Relaxed crystal structures

TaSi2N4 (R3m), relaxed in r2SCAN:
{"group": "R3m", "cell": {"a": 2.951, "c": 30.512}, "sites": [["Ta", "3a", 0, 0, 0], ["N", "3a", 0, 0, 0.3745], ["N", "3a", 0, 0, 0.2922], ["Si", "3a", 0, 0, 0.4315], ["Si", "3a", 0, 0, 0.2352], ["N", "3a", 0, 0, 0.7804], ["N", "3a", 0, 0, 0.5529]]}

BeTaN2 (P63mc), relaxed in r2SCAN:
{"group": "P6_3mc", "cell": {"a": 2.956, "c": 10.031}, "sites": [["Ta", "2a", 0, 0, 0], ["N", "2b", "1/3", "2/3", 0.1439], ["N", "2b", "1/3", "2/3", 0.8829], ["Be", "2b", "1/3", "2/3", 0.7196]]}

Sc2TaB6 (P6/mmm), relaxed in r2SCAN:
{"group": "P6/mmm", "cell": {"a": 3.1, "c": 10.412}, "sites": [["Ta", "1a", 0, 0, 0], ["Sc", "2e", 0, 0, 0.3301], ["B", "4h", "1/3", "2/3", 0.1611], ["B", "2d", "1/3", "2/3", 0.5]]}

ScTa2B6 (P6/mmm), relaxed in r2SCAN:
{"group": "P6/mmm", "cell": {"a": 5.356, "c": 3.351}, "sites": [["Ta", "2c", "1/3", "2/3", 0], ["Sc", "1a", 0, 0, 0], ["B", "6k", 0.3338, 0, 0.5]]}

ScTaBe7 (R-3m), relaxed in r2SCAN:
{"group": "R-3m", "cell": {"a": 4.577, "c": 32.005}, "sites": [["Sc", "6c", 0, 0, 0.0538], ["Ta", "6c", 0, 0, 0.1507], ["Be", "3b", 0, 0, 0.5], ["Be", "6c", 0, 0, 0.2792], ["Be", "6c", 0, 0, 0.3891], ["Be", "9e", 0.5, 0, 0], ["Be", "18h", 0.5035, 0.4965, 0.111]]}

Sc3Ta5B18 (R32), relaxed in r2SCAN:
{"group": "R32", "cell": {"a": 9.217, "c": 10.089}, "sites": [["Ta", "6c", 0, 0, 0.3341], ["Sc", "9d", 0.3308, 0, 0], ["Ta", "9d", 0.6682, 0, 0], ["B", "18f", 0.1119, 0.2235, 0.4994], ["B", "18f", 0.445, 0.8872, 0.5012], ["B", "18f", 0.2244, 0.4469, 0.501]]}

Sc3TaB6 (Amm2), relaxed in r2SCAN:
{"group": "Amm2", "cell": {"a": 3.136, "b": 3.479, "c": 19.869}, "sites": [["Ta", "2a", 0, 0, 0.7], ["Sc", "2b", 0.5, 0, 0.2967], ["Sc", "2a", 0, 0, 0.4325], ["Sc", "2b", 0.5, 0, 0.5705], ["B", "2a", 0, 0, 0.0229], ["B", "2b", 0.5, 0, 0.9776], ["B", "2a", 0, 0, 0.1157], ["B", "2b", 0.5, 0, 0.8865], ["B", "2b", 0.5, 0, 0.1654], ["B", "2a", 0, 0, 0.8405]]}

Sc5Ta2B12 (Immm), relaxed in r2SCAN:
{"group": "Immm", "cell": {"a": 3.113, "b": 3.432, "c": 36.51}, "sites": [["Sc", "2a", 0, 0, 0], ["Sc", "4j", 0.5, 0, 0.075], ["Ta", "4i", 0, 0, 0.1486], ["Sc", "4j", 0.5, 0, 0.2215], ["B", "4i", 0, 0, 0.4751], ["B", "4j", 0.5, 0, 0.4506], ["B", "4j", 0.5, 0, 0.4009], ["B", "4i", 0, 0, 0.3763], ["B", "4i", 0, 0, 0.3273], ["B", "4j", 0.5, 0, 0.3031]]}

Sc5Ta2B12 (Immm), relaxed in r2SCAN:
{"group": "Immm", "cell": {"a": 3.127, "b": 3.462, "c": 35.905}, "sites": [["Sc", "2a", 0, 0, 0], ["Sc", "4j", 0.5, 0, 0.0762], ["Sc", "4i", 0, 0, 0.1522], ["Ta", "4j", 0.5, 0, 0.2247], ["B", "4i", 0, 0, 0.4746], ["B", "4j", 0.5, 0, 0.4494], ["B", "4j", 0.5, 0, 0.3988], ["B", "4i", 0, 0, 0.3737], ["B", "4i", 0, 0, 0.3229], ["B", "4j", 0.5, 0, 0.2955]]}

Sc5Ta2B13 (Cmcm), relaxed in r2SCAN:
{"group": "Cmcm", "cell": {"a": 3.461, "b": 73.623, "c": 3.125}, "sites": [["Sc", "4c", 0, 0.4814, 0.25], ["Sc", "4c", 0, 0.5556, 0.25], ["Sc", "4c", 0, 0.4073, 0.25], ["Sc", "4c", 0, 0.6298, 0.25], ["Sc", "4c", 0, 0.3332, 0.25], ["Ta", "4c", 0, 0.7031, 0.25], ["Ta", "4c", 0, 0.2623, 0.25], ["B", "4c", 0, 0.0062, 0.25], ["B", "4c", 0, 0.0309, 0.25], ["B", "4c", 0, 0.9567, 0.25], ["B", "4c", 0, 0.932, 0.25], ["B", "4c", 0, 0.0803, 0.25], ["B", "4c", 0, 0.1051, 0.25], ["B", "4c", 0, 0.8826, 0.25], ["B", "4c", 0, 0.8579, 0.25], ["B", "4c", 0, 0.1542, 0.25], ["B", "4c", 0, 0.1788, 0.25], ["B", "4c", 0, 0.8091, 0.25], ["B", "4c", 0, 0.785, 0.25], ["B", "4c", 0, 0.2282, 0.25]]}

ScTaB4 (Pbam), relaxed in r2SCAN:
{"group": "Pbam", "cell": {"a": 6.058, "b": 11.645, "c": 3.476}, "sites": [["Sc", "4g", 0.1247, 0.1496, 0], ["Ta", "4g", 0.1375, 0.412, 0], ["B", "4h", 0.304, 0.312, 0.5], ["B", "4h", 0.3715, 0.4697, 0.5], ["B", "4h", 0.3797, 0.0518, 0.5], ["B", "4h", 0.4851, 0.1978, 0.5]]}

Sc5Ta2B12 (R-3m), relaxed in r2SCAN:
{"group": "R-3m", "cell": {"a": 3.109, "c": 70.789}, "sites": [["Sc", "3a", 0, 0, 0], ["Ta", "6c", 0, 0, 0.0484], ["Sc", "6c", 0, 0, 0.0967], ["Sc", "6c", 0, 0, 0.1461], ["B", "6c", 0, 0, 0.3581], ["B", "6c", 0, 0, 0.3085], ["B", "6c", 0, 0, 0.4054], ["B", "6c", 0, 0, 0.2612], ["B", "6c", 0, 0, 0.4552], ["B", "6c", 0, 0, 0.2113]]}

Sc5Ta2B12 (P2/m), relaxed in r2SCAN:
{"group": "P2/m", "cell": {"a": 5.397, "b": 3.11, "c": 23.5, "beta": 94.36}, "sites": [["Sc", "1a", 0, 0, 0], ["Sc", "1e", 0.5, 0.5, 0], ["Ta", "2m", 0.0492, 0, 0.1483], ["Sc", "2n", 0.549, 0.5, 0.1479], ["Sc", "2m", 0.0967, 0, 0.2918], ["Ta", "2n", 0.5967, 0.5, 0.2916], ["Sc", "2m", 0.145, 0, 0.4376], ["Sc", "2n", 0.645, 0.5, 0.438], ["B", "2m", 0.3562, 0, 0.0755], ["B", "2m", 0.6939, 0, 0.0755], ["B", "2n", 0.8605, 0.5, 0.0753], ["B", "2n", 0.1894, 0.5, 0.0753], ["B", "2m", 0.407, 0, 0.2193], ["B", "2m", 0.7384, 0, 0.2194], ["B", "2n", 0.9072, 0.5, 0.2202], ["B", "2n", 0.239, 0.5, 0.2204], ["B", "2m", 0.4566, 0, 0.3645], ["B", "2m", 0.7855, 0, 0.365], ["B", "2n", 0.9519, 0.5, 0.3646], ["B", "2n", 0.2899, 0.5, 0.365]]}

Sc5Ta2B12 (C2/m), relaxed in r2SCAN:
{"group": "C2/m", "cell": {"a": 5.393, "b": 9.34, "c": 23.481, "beta": 94.36}, "sites": [["Sc", "2a", 0, 0, 0], ["Ta", "4g", 0, 0.3334, 0], ["Ta", "4i", 0.048, 0, 0.1452], ["Sc", "8j", 0.0478, 0.3332, 0.1446], ["Ta", "4i", 0.096, 0, 0.2905], ["Sc", "8j", 0.0961, 0.3332, 0.2908], ["Sc", "4i", 0.1447, 0, 0.4374], ["Sc", "8j", 0.1447, 0.3333, 0.4379], ["B", "4i", 0.3576, 0, 0.0718], ["B", "4i", 0.6898, 0, 0.0718], ["B", "8j", 0.3567, 0.333, 0.0718], ["B", "8j", 0.6907, 0.3331, 0.0718], ["B", "4i", 0.4028, 0, 0.2177], ["B", "4i", 0.7411, 0, 0.2178], ["B", "8j", 0.4065, 0.3346, 0.2177], ["B", "8j", 0.7375, 0.3346, 0.2178], ["B", "4i", 0.4517, 0, 0.3641], ["B", "4i", 0.789, 0, 0.3645], ["B", "8j", 0.4546, 0.3344, 0.3641], ["B", "8j", 0.7863, 0.3343, 0.3646]]}
